Relaxed surfaces of Zr9O2N4 (P-3c1)

Miller indices refer to the conventional cell with roughly a = 5.7 Å, c = 15.7 Å. A slab's termination, or an adsorbate's site, needn't be the most stable one. Unless it was free, the lattice is the bulk crystal's, which may come from another functional.

A (20-21) slab (40 N, 20 O and 90 Zr atoms), relaxed in r2SCAN with the first 57 atoms held:
150
Lattice="5.6486 0 0 2.8243 31.7272 0 0 0 27.8004" pbc="T T F"
O 2.824 4.459 11.702
N 5.649 15.055 11.705
N 2.824 25.646 11.707
Zr 3.753 16.273 11.842
Zr 0.903 5.713 11.86
Zr 6.588 26.851 11.891
Zr 4.746 8.265 12.333
Zr 1.885 18.855 12.302
Zr 4.72 29.432 12.351
O 2.824 9.519 12.491
N 5.649 20.06 12.486
N 2.824 30.651 12.488
Zr 3.817 0.274 12.714
Zr 6.595 10.861 12.701
Zr 3.817 21.448 12.687
N 5.649 1.662 12.915
O 2.824 12.203 12.91
N 5.649 22.798 12.913
Zr 1.885 2.867 13.099
Zr 4.746 13.456 13.068
Zr 7.544 24.017 13.05
Zr 6.551 16.008 13.542
Zr 3.763 26.598 13.51
Zr 3.753 5.448 13.559
N 5.649 6.667 13.697
O 2.824 17.262 13.7
N 5.649 27.803 13.694
Zr 1.831 8.017 13.922
Zr 4.702 18.604 13.909
Zr 7.48 29.191 13.896
N 5.649 9.405 14.124
O 2.824 19.946 14.118
N 5.649 30.541 14.121
Zr 0.929 0.033 14.259
Zr 3.763 10.61 14.308
Zr 6.551 21.2 14.276
Zr 4.71 2.614 14.719
Zr 4.746 23.751 14.75
Zr 1.896 13.191 14.768
N 2.824 3.819 14.902
N 5.649 14.41 14.905
O 2.824 25.005 14.908
Zr 0.993 5.207 15.104
Zr 3.817 15.76 15.131
Zr 6.595 26.347 15.117
N 2.824 6.557 15.33
N 5.649 17.148 15.332
O 2.824 27.689 15.327
Zr 4.72 7.776 15.467
Zr 1.885 18.353 15.516
Zr 4.746 28.943 15.485
Zr 0.939 10.357 15.927
Zr 3.753 20.934 15.976
Zr 6.551 31.495 15.958
O 5.649 1.021 16.116
N 2.824 11.562 16.111
N 5.649 22.153 16.113
Zr 1.822 9.107 7.677
O 5.687 10.181 7.738
Zr 7.455 30.22 7.653
N 5.669 31.257 7.809
Zr 1.304 0.939 7.888
Zr 4.011 11.532 7.984
N 2.677 2.485 8.211
O 5.657 12.94 8.196
Zr 4.457 3.563 8.31
Zr 1.738 14.109 8.383
Zr 1.066 6.27 8.843
N 2.831 7.469 8.823
Zr 3.859 16.838 8.845
Zr 6.772 27.421 8.844
N 2.875 28.514 8.805
O 5.601 17.972 8.957
Zr 4.695 8.712 9.064
Zr 4.686 29.85 9.079
N 2.879 10.186 9.243
Zr 7.277 19.271 9.183
N 2.883 31.283 9.202
Zr 3.86 0.847 9.436
O 5.661 20.698 9.405
Zr 6.601 11.385 9.514
Zr 3.93 21.864 9.586
Zr 1.858 3.373 9.949
N 5.633 4.56 9.911
Zr 4.71 13.947 9.936
N 2.82 15.154 9.966
O 5.679 25.796 10.013
Zr 7.45 24.547 10.071
Zr 3.787 5.943 10.244
Zr 6.592 16.466 10.284
Zr 3.75 27.036 10.274
N 2.771 17.91 10.437
N 5.652 7.302 10.473
O 5.64 28.417 10.475
Zr 1.892 8.571 10.68
Zr 4.68 19.132 10.707
Zr 7.59 29.696 10.707
Zr 0.914 0.508 11.115
Zr 3.775 11.099 11.08
Zr 6.591 21.684 11.15
N 2.843 22.884 11.179
O 2.829 1.782 11.297
N 5.652 12.319 11.308
Zr 4.711 3.132 11.474
Zr 1.83 13.71 11.485
Zr 4.697 24.236 11.495
Zr 1.889 2.356 16.344
Zr 4.696 12.973 16.326
Zr 7.512 23.524 16.357
O 5.659 3.697 16.52
N 2.841 14.326 16.64
Zr 3.741 4.973 16.699
Zr 6.59 15.528 16.672
N 5.675 24.902 16.683
Zr 3.804 26.091 16.654
Zr 1.944 7.514 17.109
Zr 4.698 18.089 17.104
Zr 7.43 28.595 17.176
O 5.641 8.792 17.342
N 2.769 19.29 17.362
N 5.594 29.885 17.419
Zr 3.751 10.174 17.543
Zr 6.6 20.76 17.548
Zr 3.796 31.323 17.55
Zr 1.802 12.665 17.75
O 5.68 11.413 17.806
N 2.817 22.01 17.809
Zr 4.589 23.205 17.768
N 2.825 0.925 17.893
Zr 4.681 2.104 17.877
Zr 3.927 15.353 18.23
Zr 6.855 25.883 18.295
Zr 1.042 4.642 18.38
O 5.648 16.534 18.415
N 2.993 26.944 18.403
N 2.889 5.928 18.618
Zr 1.646 17.946 18.627
Zr 4.687 7.364 18.74
Zr 4.35 28.506 18.742
N 2.789 29.846 18.771
O 5.614 19.289 18.875
Zr 3.829 20.364 18.946
N 2.877 8.697 19.014
Zr 1.124 9.788 18.973
Zr 6.694 30.936 18.986
Zr 1.644 1.93 19.508
N 5.516 3.008 19.604
Zr 4.132 4.546 19.927
N 5.672 5.957 20.007
Zr 1.809 6.994 20.166
